Relaxed structures: I4/m Ta4N5(001) on R-3m B(01-12)

1 cell of Ta4N5(001) on 2 of B(01-12), with [010] along [20-2-1]; the film is strained by +4.0% and +1.1% in the plane and −1.2% along its normal. The learned potential PET-MAD placed the film on the substrate, for up to three pairs of terminations. DFT then relaxed up to 6 Å on each side of the interface, with the rest of the substrate held and the rest of the film rigid, and the same atoms of each slab alone.

The interface (120 B, 30 N and 24 Ta atoms), relaxed in r2SCAN+rVV10:
174
Lattice="4.896 5.0373 0 -4.896 5.0373 0 0 0 43.2" pbc="T T F"
B -2.446 7.467 7.17
B 2.45 7.467 7.17
B -3.257 3.79 7.52
B -1.638 3.792 7.516
B 1.639 3.79 7.52
B 3.258 3.792 7.516
B -0.882 2.328 8.061
B 0.881 2.325 8.065
B -0.882 7.366 8.061
B 0.881 7.363 8.065
B -2.448 6.414 8.508
B 2.448 6.414 8.508
B -2.447 4.796 8.621
B 2.449 4.796 8.621
B -0.985 3.833 9.109
B 0.984 3.832 9.111
B -0.985 8.871 9.109
B 0.984 8.869 9.111
B -1.583 2.269 9.736
B 1.583 2.267 9.737
B -1.583 7.306 9.736
B 1.583 7.304 9.737
B -2.449 3.777 10.119
B 2.447 3.778 10.119
B -0.001 4.814 10.499
B -0.001 9.851 10.499
B -0.872 1.284 10.885
B 0.874 1.282 10.887
B -0.872 6.321 10.885
B 0.874 6.319 10.887
B -3.453 4.736 11.533
B -1.443 4.736 11.533
B 1.443 4.736 11.533
B 3.453 4.736 11.533
B 0 3.766 11.982
B 0 8.804 11.982
B 0 2.107 12.122
B 0 7.144 12.122
B -3.453 6.175 12.57
B -1.443 6.175 12.57
B 1.443 6.175 12.57
B 3.453 6.175 12.57
B -4.025 4.613 13.23
B -0.871 4.613 13.23
B 0.871 4.613 13.23
B 4.025 4.613 13.23
B 0 1.101 13.602
B 0 6.139 13.602
B -2.448 7.152 14.011
B 2.448 7.152 14.011
B -3.319 3.64 14.382
B -1.577 3.64 14.382
B 1.577 3.64 14.382
B 3.319 3.64 14.382
B -1.005 2.078 15.042
B 1.005 2.078 15.042
B -1.005 7.115 15.042
B 1.005 7.115 15.042
B -2.448 6.146 15.491
B 2.448 6.146 15.491
B -2.448 4.487 15.631
B 2.448 4.487 15.631
B -1.005 3.517 16.08
B 1.005 3.517 16.08
B -1.005 8.554 16.08
B 1.005 8.554 16.08
B -1.577 1.955 16.74
B 1.577 1.955 16.74
B -1.577 6.992 16.74
B 1.577 6.992 16.74
B -2.448 3.481 17.111
B 2.448 3.481 17.111
B 0 4.494 17.521
B 0 9.531 17.521
B -0.871 0.982 17.892
B 0.871 0.982 17.892
B -0.871 6.019 17.892
B 0.871 6.019 17.892
B -3.453 4.457 18.552
B -1.443 4.457 18.552
B 1.443 4.457 18.552
B 3.453 4.457 18.552
B 0 3.488 19.001
B 0 8.525 19.001
B 0 1.828 19.141
B 0 6.866 19.141
B -3.457 5.898 19.578
B -1.442 5.889 19.575
B 1.446 5.895 19.61
B 3.451 5.899 19.605
B -4.02 4.324 20.243
B -0.873 4.31 20.248
B 4.027 4.353 20.241
B 0.866 4.344 20.253
B 0.002 0.821 20.626
B -0.008 5.86 20.611
B -2.442 6.913 20.956
B 2.429 6.836 21.12
B -1.565 3.319 21.415
B 1.577 3.39 21.41
B 3.309 3.414 21.392
B 1.594 8.383 21.395
B -0.968 6.843 21.946
B 1.014 1.779 21.986
B 0.993 6.867 22.149
B -1.046 1.784 22.164
B -2.416 5.867 22.369
B -2.41 4.245 22.583
B 2.426 4.232 22.741
B 2.385 5.908 22.721
B 0.904 3.216 23.049
B -0.897 8.294 22.995
B 0.954 8.397 23.039
B -0.9 3.285 23.099
B -1.497 6.686 23.545
B -3.249 6.681 23.603
B -1.601 1.858 23.979
B 1.501 7.014 23.982
B 2.598 3.071 24.062
B -2.48 3.505 24.165
N -0.996 1.094 25.231
N 0.748 6.83 25.335
N -2.758 4.364 25.363
Ta 0.744 2.15 25.532
Ta -1.164 5.724 25.537
Ta -0.064 8.991 25.498
N 2.795 3.078 25.589
Ta 2.084 5.001 25.614
N 0.088 4.117 25.658
Ta -2.92 4.858 27.522
Ta 0.949 7.122 27.543
N -0.083 9.099 27.527
N 0.833 1.864 27.573
N 1.776 5.049 27.62
N -1.011 5.993 27.588
Ta 3.715 6.079 27.555
N -2.068 2.923 27.707
Ta -0.255 3.85 27.71
Ta -1.19 6.106 29.636
Ta -0.082 8.952 29.593
Ta 0.972 2.072 29.66
N 2.877 2.982 29.668
N -0.016 4.101 29.749
Ta 2.017 4.864 29.664
N -3.078 5.025 29.696
N 3.903 5.938 29.702
N 0.845 6.923 29.684
N 0.853 1.855 31.794
N -2.031 2.966 31.773
Ta -0.12 3.847 31.786
Ta -2.866 4.886 31.796
N 1.771 5.055 31.798
N -0.936 5.917 31.8
Ta 3.7 6.086 31.796
Ta 0.951 7.125 31.785
N -0.018 9.126 31.796
Ta 1.003 2.055 33.902
N 2.862 2.967 33.865
N -0.08 4.012 33.911
Ta 1.998 4.822 33.907
N -3.057 4.994 33.891
N 3.893 5.978 33.893
Ta -1.166 6.153 33.91
N 0.916 6.962 33.909
Ta -0.175 8.912 33.903
Ta -2.967 5.124 35.846
Ta -0.101 3.835 35.855
Ta 3.803 5.844 35.851
Ta 0.928 7.125 35.855
N 0.812 1.874 36.115
N -2.03 2.967 36.114
N 1.793 5.13 36.06
N -0.953 5.841 36.059
N 0.028 9.087 36.112

The strained slab of I4/m Ta4N5(001) alone (30 N and 24 Ta atoms), relaxed in r2SCAN+rVV10:
54
Lattice="4.896 5.0373 0 -4.896 5.0373 0 0 0 24" pbc="T T F"
N 2.828 2.916 6.575
N -0.1 4.035 6.647
N -3.168 5.122 6.733
N 3.931 5.752 6.73
N 0.842 6.837 6.659
Ta 0.927 2.085 6.862
Ta 1.859 5.004 6.876
Ta -1.102 5.852 6.874
Ta -0.178 8.796 6.861
N 0.889 1.871 8.815
Ta -0.183 3.798 8.846
Ta -2.948 4.767 8.808
N 1.783 4.992 8.843
N -1.024 5.879 8.841
Ta 3.704 6.102 8.806
Ta 0.951 7.079 8.849
N -0.133 8.999 8.813
N -2.065 2.917 8.865
Ta 0.88 2.027 10.904
N 2.827 2.917 10.944
Ta 1.963 4.802 10.903
Ta -1.207 6.069 10.902
Ta -0.124 8.838 10.903
N -0.098 4.018 10.971
N -3.144 5.028 10.96
N 3.9 5.84 10.959
N 0.857 6.846 10.97
N 0.815 1.805 13.046
N -2.068 2.915 13.024
Ta -0.158 3.796 13.038
Ta -2.903 4.835 13.048
N 1.734 5.005 13.05
Ta 3.662 6.036 13.048
Ta 0.914 7.075 13.036
N -0.055 9.075 13.047
N -0.974 5.867 13.052
N 2.825 2.917 15.117
N -3.095 4.944 15.143
N 3.856 5.928 15.145
Ta 0.966 2.004 15.154
N -0.117 3.962 15.163
Ta 1.96 4.772 15.159
Ta -1.204 6.103 15.162
N 0.878 6.911 15.161
Ta -0.212 8.862 15.154
Ta -0.138 3.785 17.107
Ta -3.004 5.074 17.098
Ta 3.765 5.793 17.102
Ta 0.891 7.074 17.106
N 1.756 5.08 17.312
N -0.991 5.791 17.31
N 0.774 1.824 17.367
N -2.068 2.917 17.366
N -0.009 9.037 17.364
